Relaxed structures from a DFT study of these cases:
- an O vacancy with added H near the interface of orthorhombic Hf0.5Zr0.5O2(100) on amorphous SiO2
- an O vacancy near the interface of orthorhombic Hf0.5Zr0.5O2(100) on amorphous SiO2

They can include metastable forms and reference structures, such as a clean host or a free molecule. Learned potentials proposed many of the starting structures, and made any amorphous part.

A periodic cell (HHf25O173Si37Zr25, charge +3), relaxed in r2SCAN:
261
Lattice="11.3069 0 0 0.0483 11.343 0 0 0 25.8547" pbc="T T T"
O 11.186 10.298 0.041
O 6.75 1.075 0.146
O 2.876 6.013 0.126
O 4.961 7.666 0.193
O 7.281 8.853 0.24
O 9.322 1.884 0.289
O 0.348 6.777 0.295
O 4.888 4.109 0.397
O 2.456 10.92 0.367
Zr 2.454 1.853 0.929
Zr 9.131 4.121 0.917
Hf 1.107 4.969 0.89
Hf 3.563 9.269 0.957
Zr 4.657 5.85 1.235
Zr 11.303 8.612 1.154
Zr 6.843 10.701 1.246
Hf 5.951 2.78 1.336
Hf 10.489 0.622 1.435
Hf 8.249 7.409 1.365
O 8.817 10.752 1.747
O 4.276 1.618 1.791
O 10.931 3.719 1.846
O 6.606 6.206 1.836
O 1.873 8.47 1.869
O 7.715 3.344 2.426
O 2.057 3.435 2.438
O 5.334 10.135 2.402
O 0.946 1.125 2.507
O 9.921 7.95 2.538
O 3.248 5.62 2.644
O 8.914 5.629 2.584
O 4.188 7.956 2.624
O 6.525 1.051 2.735
O 11.075 10.245 2.688
O 0.725 6.167 2.948
O 5.318 4.03 3.011
O 7.494 8.692 2.953
O 9.816 1.635 3.138
O 3.022 10.785 3.097
Zr 4.623 0.548 3.597
Zr 0.287 2.885 3.603
Zr 7.068 5.143 3.608
Zr 2.446 7.364 3.567
Zr 9.278 9.732 3.676
Hf 5.661 8.63 3.921
Hf 7.976 1.837 4.001
Hf 3.452 4.107 3.984
Hf 10.322 6.33 3.986
Hf 1.27 10.931 3.996
O 3.514 2.016 4.511
O 10.352 4.274 4.547
O 5.835 6.567 4.457
O 1.291 8.836 4.536
O 8.102 11.126 4.521
O 9.6 8.126 5.048
O 5.089 10.373 5.034
O 0.527 1.336 5.145
O 7.333 3.589 5.066
O 2.783 5.844 5.101
O 1.692 3.596 5.216
O 8.471 5.874 5.221
O 6.189 1.334 5.327
O 3.942 8.119 5.254
O 10.706 10.441 5.256
O 4.716 4.286 5.717
O 0.208 6.568 5.734
O 6.984 8.841 5.671
O 9.179 2.038 5.813
O 2.471 11.127 5.785
Zr 4.614 6.379 6.229
Zr 0.078 8.674 6.211
Zr 2.355 1.84 6.285
Zr 9.096 4.133 6.26
Zr 6.883 10.924 6.252
Hf 10.405 0.666 6.625
Hf 5.903 2.915 6.632
Hf 1.412 5.177 6.602
Hf 8.137 7.467 6.571
Hf 3.717 9.72 6.586
O 6.459 6.274 7.121
O 4.176 1.809 7.243
O 10.963 4.005 7.196
O 8.696 10.909 7.186
O 1.903 8.775 7.277
O 7.664 3.473 7.741
O 3.166 5.706 7.656
O 9.902 8.003 7.654
O 5.466 10.256 7.668
O 4.289 8.014 7.849
O 11.024 10.223 7.753
O 0.871 1.136 7.866
O 2.038 3.429 7.854
O 8.833 5.719 7.872
O 6.583 1.188 7.967
O 5.309 3.995 8.418
O 0.769 6.261 8.379
O 7.522 8.586 8.355
O 3.175 10.844 8.369
O 9.818 1.798 8.553
Zr 0.178 2.979 8.826
Zr 9.233 9.789 8.846
Zr 4.816 0.639 8.94
Zr 6.97 5.296 8.909
Zr 2.549 7.425 8.855
Hf 1.323 10.565 8.971
Hf 10.205 6.559 9.191
Hf 7.912 1.996 9.341
Hf 3.512 3.988 9.264
Hf 5.696 8.702 9.307
O 5.645 6.617 9.723
O 1.167 8.686 9.687
O 3.601 1.955 10.02
O 10.524 4.468 9.991
O 8.325 11.301 10.037
O 2.744 5.754 10.181
O 9.569 8.293 10.264
O 5.104 10.458 10.289
O 10.834 10.582 10.263
O 1.635 3.401 10.441
O 7.315 3.776 10.401
O 8.454 6.03 10.425
O 6.22 1.468 10.6
O 3.829 8.187 10.59
O 6.946 8.916 10.984
O 2.171 10.99 10.982
O 4.628 4.285 11.071
O 11.267 6.698 11.065
O 9.043 2.265 11.246
Hf 1.112 5.177 11.353
Zr 4.389 6.377 11.49
Zr 0.077 8.832 11.48
Hf 9.757 0.392 11.598
O 0.26 1.565 11.577
Zr 2.353 1.567 11.583
Zr 9.027 4.343 11.551
Zr 6.667 10.915 11.711
H 11.266 2.47 11.79
Hf 8.191 7.593 11.902
Hf 5.986 3.018 12.057
O 6.344 6.301 12.169
O 1.756 8.47 12.316
Hf 3.304 9.646 12.366
O 10.994 4.057 12.523
O 8.358 10.98 12.653
O 2.383 5.904 12.759
O 9.83 8.326 12.887
O 10.883 10.521 12.946
O 3.445 0.681 13.015
O 8.799 5.818 13.042
O 6.046 1.201 13.093
O 7.517 3.783 13.229
O 5.224 10.268 13.188
O 1.952 3.208 13.32
O 4.512 7.502 13.292
O 4.551 3.207 13.436
Si 6.055 7.098 13.628
O 7.206 8.191 13.587
Si 4.845 0.399 13.865
Si 0.454 3.719 13.924
Si 10.246 9.443 14.033
Si 7.855 5.104 14.208
O 2.763 9.764 14.276
Si 3.296 3.445 14.361
Si 2.176 5.966 14.416
O 11.06 2.483 14.613
O 0.75 5.14 14.62
O 6.493 5.896 14.659
O 0.238 8.834 14.751
O 3.299 4.94 14.958
O 2.244 7.332 15.205
Si 1.787 8.899 15.222
O 9.115 9.669 15.151
O 4.793 0.646 15.46
O 2.937 2.373 15.505
O 8.786 4.936 15.503
O 0.325 0.246 15.94
Si 11.051 1.74 16.077
Si 4.148 1.815 16.437
O 9.467 7.363 16.405
O 9.497 1.638 16.474
O 5.12 3.116 16.571
Si 9.142 8.951 16.634
O 1.695 9.502 16.733
Si 9.421 5.787 16.77
O 0.562 2.702 17.089
O 10.833 5.081 17.115
Si 0.475 10.491 17.164
O 7.539 3.056 17.388
O 7.724 9.125 17.425
O 10.381 9.682 17.395
Si 8.765 2.134 17.831
Si 6.077 3.547 17.819
O 3.677 1.378 17.918
Si 11.152 3.796 18.067
O 8.618 5.564 18.125
O 6.097 5.121 18.211
O 0.686 0.053 18.482
O 8.247 0.841 18.622
O 9.839 3.033 18.657
Si 7.056 8.897 18.917
O 5.596 2.677 19.089
Si 7.339 5.796 19.055
O 5.446 9.037 19.189
O 0.782 4.241 19.281
O 7.317 7.369 19.328
Si 4.269 1.807 19.397
O 1.278 6.843 19.636
O 0.632 9.353 19.942
O 7.779 9.944 19.911
Si 8.484 0.021 19.993
Si 0.323 10.921 19.983
O 4.705 0.481 20.177
Si 1.195 5.38 20.329
O 10.083 11.14 20.266
O 3.316 2.639 20.423
O 3.095 8.645 20.423
O 7.513 5.038 20.464
Si 1.55 8.184 20.512
Si 4.693 8.744 20.616
O 2.661 5.094 20.92
O 1.075 0.389 21.11
O 7.955 0.931 21.193
O 5.111 4.357 21.2
O 5.235 7.393 21.335
Si 3.601 3.907 21.429
O 0.195 5.462 21.613
Si 6.607 4.592 21.725
O 5.056 9.873 21.728
Si 4.71 0.105 21.757
O 1.011 7.917 22.027
O 7.208 3.23 22.322
O 3.299 0.389 22.44
Si 7.252 1.631 22.428
Si 1.724 0.628 22.552
O 5.784 0.98 22.589
Si 0.437 6.585 22.764
O 6.519 5.738 22.873
Si 5.498 6.995 22.88
O 3.407 3.681 23.033
O 1.427 2.112 23.142
O 4.107 6.681 23.64
O 10.396 6.732 23.645
O 6.213 8.201 23.727
O 1.218 10.921 23.675
O 8.137 1.361 23.773
O 1.606 6.204 23.812
Si 2.535 2.845 24.105
Si 2.821 6.928 24.607
O 3.339 1.746 24.974
O 2.653 8.46 25.13
Si 10.202 6.441 25.234
Si 5.913 8.683 25.212
Si 7.957 1.895 25.257
Si 1.144 11.115 25.253
O 1.885 3.583 25.466
O 10.699 4.785 25.504
O 7.462 3.401 25.628
O 5.229 10.106 25.606
O 0.615 1.239 25.811
O 8.658 5.902 25.81
O 9.7 7.992 25.827

A periodic cell (HHf25O173Si37Zr25, charge +3), relaxed in r2SCAN:
261
Lattice="11.3069 0 0 0.0483 11.343 0 0 0 25.8547" pbc="T T T"
O 11.178 10.283 0.042
O 6.716 1.087 0.147
O 2.849 6.005 0.108
O 9.291 1.901 0.292
O 0.338 6.785 0.301
O 4.917 7.685 0.254
O 7.253 8.853 0.259
O 2.449 10.944 0.341
O 4.863 4.152 0.385
Zr 9.091 4.119 0.949
Zr 2.385 1.852 0.981
Hf 1.077 4.989 0.978
Hf 3.579 9.362 1.117
Zr 11.293 8.616 1.185
Hf 5.897 2.794 1.334
Zr 4.635 5.868 1.289
Zr 6.825 10.719 1.254
Hf 10.449 0.62 1.428
Hf 8.217 7.408 1.392
O 8.786 10.75 1.734
O 4.231 1.619 1.778
O 10.902 3.706 1.837
O 6.583 6.21 1.848
O 1.868 8.466 1.859
O 7.663 3.339 2.423
O 2.007 3.419 2.45
O 5.313 10.106 2.406
O 0.92 1.103 2.466
O 9.897 7.945 2.545
O 3.152 5.604 2.615
O 8.878 5.624 2.592
O 6.468 1.049 2.728
O 4.151 7.935 2.691
O 11.031 10.245 2.686
O 0.675 6.16 2.928
O 5.263 4.071 2.986
O 7.474 8.674 2.978
O 3.002 10.736 2.999
O 9.774 1.634 3.11
Zr 4.601 0.539 3.619
Zr 0.235 2.871 3.63
Zr 7.043 5.138 3.646
Zr 2.405 7.347 3.624
Zr 9.25 9.718 3.711
Hf 7.937 1.834 4.008
Hf 3.414 4.106 4.001
Hf 10.282 6.331 4.016
Hf 5.646 8.61 3.976
Hf 1.248 10.904 3.981
O 3.48 2.013 4.455
O 10.323 4.269 4.528
O 5.815 6.553 4.477
O 1.242 8.821 4.498
O 8.064 11.122 4.513
O 0.5 1.303 5.049
O 5.048 10.364 5.043
O 7.286 3.579 5.059
O 2.747 5.836 5.104
O 9.557 8.119 5.055
O 1.661 3.587 5.237
O 8.453 5.857 5.241
O 6.149 1.326 5.312
O 3.939 8.105 5.302
O 10.707 10.409 5.267
O 4.671 4.277 5.714
O 0.178 6.558 5.721
O 6.943 8.84 5.696
O 2.472 11.108 5.718
O 9.158 2.042 5.757
Zr 2.314 1.834 6.278
Zr 9.095 4.113 6.298
Zr 4.569 6.362 6.286
Zr 0.056 8.666 6.268
Zr 6.832 10.925 6.285
Hf 10.358 0.655 6.599
Hf 5.867 2.907 6.645
Hf 8.099 7.457 6.596
Hf 3.647 9.71 6.632
Hf 1.358 5.172 6.651
O 6.417 6.263 7.142
O 1.911 8.59 7.144
O 8.671 10.859 7.135
O 4.126 1.796 7.217
O 10.93 4.029 7.204
O 0.819 1.179 7.638
O 9.865 8.005 7.64
O 7.629 3.468 7.726
O 3.132 5.697 7.68
O 5.399 10.267 7.707
O 11.024 10.261 7.847
O 6.507 1.21 7.941
O 1.992 3.429 7.921
O 8.784 5.721 7.886
O 4.255 8.027 7.934
O 9.763 1.786 8.423
O 5.278 3.997 8.429
O 0.747 6.337 8.366
O 7.477 8.565 8.369
O 3.037 10.861 8.382
Zr 0.182 2.913 8.923
Zr 6.942 5.276 8.939
Zr 2.473 7.495 8.877
Zr 9.16 9.804 8.886
Zr 4.743 0.651 8.971
Hf 1.19 10.934 9.147
Hf 10.18 6.55 9.182
Hf 7.918 1.942 9.312
Hf 3.48 4.026 9.3
Hf 5.681 8.722 9.357
O 1.217 8.88 9.696
O 5.67 6.643 9.77
O 8.073 11.253 9.836
O 3.538 1.974 10
O 10.58 4.525 9.982
O 0.564 1.299 10.223
O 2.755 5.825 10.206
O 9.559 8.249 10.244
O 7.353 3.736 10.412
O 8.464 5.998 10.433
O 5.029 10.486 10.371
O 10.64 10.515 10.391
O 1.672 3.508 10.535
O 6.196 1.501 10.614
O 3.869 8.221 10.685
O 0.041 6.781 11.015
O 6.967 8.954 11.026
O 9.26 2.271 11.091
O 4.636 4.3 11.093
O 2.189 10.968 11.09
Hf 1.127 5.231 11.412
Zr 9.092 4.31 11.523
Zr 0.064 8.844 11.451
Zr 2.189 1.648 11.588
Zr 4.406 6.369 11.552
Zr 6.811 10.992 11.68
Hf 10.205 0.597 11.753
Hf 8.175 7.559 11.896
Hf 6.009 3.034 12.07
O 6.389 6.245 12.19
Hf 3.434 9.76 12.16
O 1.842 8.526 12.334
O 8.563 11.234 12.484
H 0.431 1.461 12.595
O 11.016 4.157 12.563
O 2.418 5.939 12.801
O 3.49 0.749 12.94
O 9.813 8.338 12.855
O 8.853 5.802 13.028
O 10.997 10.454 13.035
O 6.122 1.213 13.104
O 7.624 3.724 13.214
O 5.243 10.293 13.163
O 1.98 3.256 13.343
O 4.566 7.34 13.41
O 4.614 3.228 13.489
O 7.234 8.126 13.621
Si 6.117 6.994 13.683
Si 4.863 0.437 13.808
Si 0.474 3.765 13.937
Si 10.268 9.375 14.044
O 2.635 9.73 14.102
Si 7.964 5.042 14.197
Si 3.329 3.452 14.377
Si 2.241 5.969 14.459
O 11.036 2.585 14.678
O 0.808 5.166 14.674
O 6.597 5.794 14.69
O 0.215 8.676 14.773
O 3.353 4.938 14.999
O 9.135 9.656 15.147
Si 1.772 8.857 15.174
O 2.327 7.339 15.25
O 4.776 0.64 15.419
O 2.934 2.377 15.51
O 8.911 4.904 15.49
O 0.33 0.292 15.919
Si 11.05 1.783 16.098
Si 4.149 1.797 16.418
O 9.485 7.364 16.43
O 9.504 1.637 16.515
O 5.127 3.094 16.567
Si 9.172 8.954 16.638
O 1.74 9.567 16.639
Si 9.456 5.783 16.776
O 0.565 2.702 17.145
Si 0.51 10.528 17.122
O 10.864 5.11 17.192
O 7.538 3.073 17.397
O 7.764 9.152 17.442
O 10.434 9.691 17.367
Si 6.066 3.545 17.814
O 3.681 1.365 17.907
Si 8.759 2.151 17.854
Si 11.156 3.8 18.113
O 8.59 5.556 18.093
O 6.07 5.12 18.21
O 0.753 0.049 18.46
O 8.214 0.867 18.647
O 9.828 3.049 18.689
Si 7.079 8.912 18.923
Si 7.323 5.799 19.032
O 5.584 2.681 19.091
O 5.469 9.068 19.207
O 0.792 4.222 19.33
O 7.312 7.372 19.309
Si 4.253 1.813 19.385
O 1.284 6.85 19.637
O 0.642 9.358 19.928
O 7.814 9.942 19.928
Si 8.502 0.031 19.997
Si 0.355 10.931 19.953
O 4.666 0.487 20.181
O 10.115 11.177 20.21
Si 1.203 5.391 20.341
O 3.303 2.655 20.414
O 3.105 8.653 20.43
O 7.497 5.057 20.453
Si 1.557 8.193 20.508
Si 4.704 8.768 20.625
O 2.673 5.123 20.928
O 1.103 0.383 21.1
O 7.996 0.912 21.228
O 5.11 4.342 21.233
Si 3.591 3.914 21.429
O 5.246 7.419 21.351
O 0.192 5.479 21.616
Si 6.613 4.602 21.723
O 5.05 9.897 21.745
Si 4.703 0.13 21.763
O 0.999 7.94 22.02
O 7.243 3.246 22.305
Si 7.266 1.647 22.425
O 3.305 0.419 22.478
Si 1.72 0.621 22.555
O 5.784 1.021 22.565
Si 0.423 6.608 22.759
O 6.521 5.749 22.873
Si 5.501 7.007 22.892
O 3.353 3.699 23.032
O 1.401 2.096 23.165
O 4.101 6.691 23.642
O 10.384 6.742 23.646
O 1.211 10.903 23.665
O 8.12 1.375 23.787
O 1.599 6.228 23.797
O 6.183 8.206 23.769
Si 2.49 2.869 24.112
Si 2.811 6.935 24.599
O 3.344 1.81 24.996
Si 10.185 6.44 25.231
O 2.63 8.446 25.181
Si 1.12 11.109 25.245
Si 7.924 1.913 25.266
Si 5.867 8.686 25.255
O 1.837 3.596 25.481
O 10.687 4.801 25.529
O 7.425 3.416 25.634
O 5.193 10.116 25.637
O 0.585 1.237 25.782
O 8.646 5.901 25.816
O 9.687 7.984 25.841

A periodic cell (HHf25O173Si37Zr25, charge -1), relaxed in r2SCAN:
261
Lattice="11.3069 0 0 0.0483 11.343 0 0 0 25.8547" pbc="T T T"
O 9.687 7.991 0.001
O 11.191 10.27 0.033
O 6.733 1.06 0.137
O 9.309 1.862 0.249
O 2.878 6.009 0.16
O 4.944 7.652 0.232
O 7.264 8.845 0.248
O 0.346 6.783 0.311
O 4.889 4.123 0.381
O 2.448 10.925 0.378
Zr 9.11 4.119 0.934
Hf 1.095 4.975 0.949
Zr 2.421 1.847 0.958
Hf 3.557 9.308 1.079
Zr 11.294 8.607 1.195
Hf 5.913 2.777 1.343
Zr 4.646 5.835 1.3
Zr 6.836 10.699 1.278
Hf 10.462 0.614 1.439
Hf 8.23 7.402 1.398
O 8.801 10.741 1.732
O 4.254 1.599 1.77
O 10.913 3.68 1.812
O 6.599 6.199 1.843
O 1.861 8.444 1.874
O 7.688 3.321 2.409
O 2.023 3.418 2.421
O 5.316 10.089 2.404
O 0.937 1.095 2.469
O 8.897 5.612 2.569
O 9.909 7.93 2.559
O 6.486 1.026 2.726
O 3.197 5.59 2.658
O 4.156 7.922 2.663
O 11.036 10.241 2.689
O 0.694 6.124 2.926
O 5.284 4.039 2.979
O 7.482 8.68 2.956
O 3.007 10.726 3.03
O 9.783 1.621 3.101
Zr 4.601 0.517 3.629
Zr 0.258 2.86 3.621
Zr 7.061 5.123 3.648
Zr 2.42 7.336 3.631
Zr 9.272 9.701 3.736
Hf 7.947 1.816 4.02
Hf 3.424 4.087 4.017
Hf 10.302 6.307 4.018
Hf 5.649 8.598 3.971
Hf 1.254 10.892 3.998
O 3.479 1.993 4.441
O 10.318 4.24 4.498
O 5.816 6.534 4.45
O 1.239 8.802 4.493
O 8.081 11.102 4.513
O 7.291 3.56 5.046
O 5.054 10.344 5.031
O 0.499 1.298 5.059
O 2.749 5.822 5.121
O 9.569 8.101 5.061
O 1.667 3.572 5.204
O 8.467 5.837 5.213
O 6.171 1.299 5.304
O 3.943 8.088 5.268
O 10.714 10.393 5.283
O 4.682 4.259 5.696
O 0.177 6.528 5.71
O 6.962 8.814 5.666
O 2.456 11.087 5.726
O 9.158 2.009 5.756
Zr 2.292 1.822 6.299
Zr 9.108 4.088 6.305
Zr 4.569 6.357 6.293
Zr 0.077 8.646 6.298
Zr 6.843 10.896 6.296
Hf 5.853 2.883 6.65
Hf 8.129 7.438 6.605
Hf 3.623 9.683 6.637
Hf 10.365 0.64 6.652
Hf 1.361 5.147 6.661
O 4.137 1.728 7.145
O 10.949 3.975 7.148
O 6.429 6.252 7.095
O 1.923 8.523 7.12
O 8.684 10.82 7.164
O 5.388 10.227 7.65
O 0.832 1.152 7.676
O 7.622 3.436 7.707
O 3.144 5.665 7.69
O 9.901 7.965 7.655
O 8.782 5.702 7.839
O 6.51 1.148 7.935
O 2.006 3.404 7.875
O 4.261 7.98 7.883
O 11.062 10.24 7.862
O 0.748 6.264 8.349
O 7.511 8.564 8.329
O 9.75 1.736 8.42
O 5.244 3.969 8.387
O 3.026 10.809 8.385
Zr 4.719 0.648 8.949
Zr 6.941 5.24 8.919
Zr 2.495 7.441 8.926
Zr 9.242 9.745 8.902
Zr 0.194 2.888 8.964
Hf 10.216 6.413 9.216
Hf 7.897 1.941 9.324
Hf 3.423 4.089 9.32
Hf 5.695 8.687 9.296
Hf 1.208 10.9 9.276
O 5.674 6.602 9.687
O 1.221 8.805 9.679
O 10.261 4.341 9.786
O 3.503 2.002 9.895
O 8.236 11.262 9.96
O 9.6 8.155 10.245
O 5.126 10.452 10.234
O 0.564 1.288 10.292
O 2.745 5.841 10.256
O 7.263 3.737 10.398
O 8.402 5.993 10.412
O 10.699 10.393 10.402
O 1.579 3.598 10.476
O 6.128 1.465 10.581
O 3.881 8.217 10.595
O 6.972 8.915 10.954
O 9.021 2.188 11.072
O 4.626 4.278 11.058
O 11.321 6.507 11.053
O 2.301 10.92 11.16
Zr 9.035 4.276 11.49
Zr 4.433 6.407 11.493
Zr 0.123 8.658 11.466
Zr 2.26 1.752 11.555
Zr 6.663 10.96 11.635
Hf 9.795 0.395 11.714
Hf 8.235 7.579 11.867
Hf 1.198 5.119 11.955
Hf 5.938 3.074 12.122
O 6.39 6.352 12.178
Hf 3.333 9.574 12.335
O 10.866 3.757 12.428
O 1.796 8.34 12.358
O 8.37 10.906 12.592
H 0.775 1.444 12.797
O 2.912 5.947 12.819
O 3.585 1.066 12.938
O 9.886 8.285 12.901
O 2.218 3.384 12.952
O 8.837 5.828 12.999
O 10.968 10.48 12.992
O 6.169 1.269 13.113
O 5.177 10.405 13.11
O 7.532 3.816 13.223
O 4.635 7.726 13.246
Si 10.854 2.307 13.264
Si 6.121 7.207 13.604
O 7.307 8.257 13.569
O 4.728 3.513 13.652
Si 4.864 0.544 13.789
O 0.727 5.808 13.821
Si 10.329 9.399 14.03
Si 3.223 3.552 14.244
Si 7.877 5.156 14.154
O 2.733 9.903 14.234
Si 2.208 6.137 14.34
O 6.546 5.998 14.647
O 0.06 2.636 14.763
O 0.289 8.82 14.838
O 2.92 4.902 15.103
O 2.454 7.454 15.222
Si 1.865 8.968 15.209
O 9.19 9.669 15.152
O 4.835 0.722 15.412
O 2.933 2.397 15.369
O 8.768 4.976 15.492
O 0.398 0.292 16.003
Si 11.204 1.82 16.129
Si 4.131 1.905 16.318
O 9.534 7.378 16.433
O 9.615 1.734 16.479
O 5.109 3.197 16.551
Si 9.218 8.966 16.622
Si 9.463 5.789 16.722
O 1.777 9.547 16.75
O 10.872 5.06 17.063
Si 0.543 10.507 17.175
O 0.656 2.678 17.276
O 7.553 3.075 17.351
O 7.786 9.144 17.416
O 10.438 9.702 17.42
O 3.667 1.47 17.829
Si 8.81 2.193 17.794
Si 6.09 3.578 17.771
Si 11.176 3.832 18.092
O 8.681 5.591 18.114
O 6.145 5.151 18.192
O 0.762 0.025 18.529
O 8.277 0.89 18.579
O 9.831 3.104 18.678
Si 7.094 8.921 18.887
Si 7.391 5.822 19.022
O 5.604 2.714 19.054
O 5.477 9.043 19.169
Si 4.251 1.863 19.307
O 0.747 4.333 19.328
O 7.358 7.396 19.318
O 1.326 6.907 19.691
O 7.781 9.997 19.882
Si 8.485 0.078 19.953
Si 0.324 10.949 20.009
O 4.644 0.516 20.091
O 0.596 9.375 20.062
O 10.078 11.193 20.244
O 3.326 2.689 20.376
Si 1.209 5.442 20.373
O 3.114 8.745 20.435
O 7.53 5.085 20.45
Si 1.582 8.241 20.578
Si 4.722 8.801 20.605
O 2.671 5.121 20.952
O 1.034 0.445 21.142
O 7.945 0.982 21.157
O 5.123 4.38 21.198
Si 3.612 3.918 21.43
O 5.217 7.451 21.354
Si 4.693 0.174 21.679
Si 6.62 4.644 21.708
O 0.208 5.528 21.651
O 5.123 9.957 21.674
O 1.088 7.947 22.099
O 7.251 3.292 22.3
O 3.287 0.396 22.388
Si 7.242 1.691 22.393
O 5.741 1.105 22.482
Si 1.72 0.655 22.573
O 6.522 5.792 22.85
Si 0.47 6.623 22.827
Si 5.475 7.032 22.901
O 3.422 3.664 23.026
O 1.43 2.141 23.147
O 8.08 1.371 23.749
O 4.098 6.678 23.652
O 10.414 6.774 23.675
O 1.235 10.93 23.679
O 6.168 8.238 23.752
O 1.628 6.206 23.856
Si 2.541 2.858 24.133
Si 2.834 6.949 24.669
O 3.329 1.736 24.969
O 2.667 8.479 25.157
Si 7.93 1.89 25.255
Si 10.197 6.447 25.268
Si 5.876 8.684 25.261
Si 1.142 11.104 25.268
O 1.886 3.593 25.477
O 10.691 4.799 25.514
O 7.447 3.396 25.611
O 5.203 10.109 25.639
O 0.597 1.231 25.786
O 8.645 5.902 25.805
